Relaxed point defects in NaSrPd6Si (F-43m)

Each is one defect in a periodic cell, named by the atoms that it adds and removes. Nearby atoms may have rearranged, and its site needn't be the most stable one. Unless it was free, the lattice is the bulk crystal's, which may come from another functional.

One interstitial H atom (HNa4Pd24Si4Sr4), relaxed in r2SCAN with the lattice free:
37
Lattice="-0.1264 8.6101 -0.1264 -8.6101 0.1262 -0.1263 -8.6102 8.6101 8.3574" pbc="T T T"
Pd -6.444 8.67 -0.198
Pd -4.302 2.076 -0.071
Pd -8.604 6.331 -0.127
Pd -1.963 4.236 -0.001
H -7.769 3.527 0.709
Pd -4.445 8.687 1.765
Pd -8.674 4.432 1.923
Na -2.286 6.528 1.942
Sr -10.858 10.816 1.903
Na -6.572 10.814 1.905
Sr -6.448 6.49 2.03
Pd -8.675 8.67 2.033
Pd -4.302 4.307 2.16
Pd -10.939 4.474 4
Pd -8.716 6.697 4
Pd -6.712 8.687 4.032
Pd -8.675 10.686 4.049
Pd -4.445 10.954 4.032
Pd -6.444 12.917 4.049
Pd -12.898 6.443 4.062
Si -4.39 8.632 4.087
Pd -10.685 8.656 4.062
Si -8.761 13.003 4.124
Pd -13.088 13.084 5.896
Pd -8.716 8.719 6.022
Sr -15.058 10.816 6.103
Na -10.896 10.903 6.065
Sr -10.812 15.054 6.149
Na -6.535 6.528 6.191
Pd -12.899 8.656 6.276
Pd -8.605 12.846 6.388
Pd -13.088 15.307 8.119
Pd -10.939 8.719 8.245
Pd -15.165 13.043 8.16
Si -12.837 13.003 8.2
Si -8.761 17.079 8.2
Pd -8.675 10.796 8.286
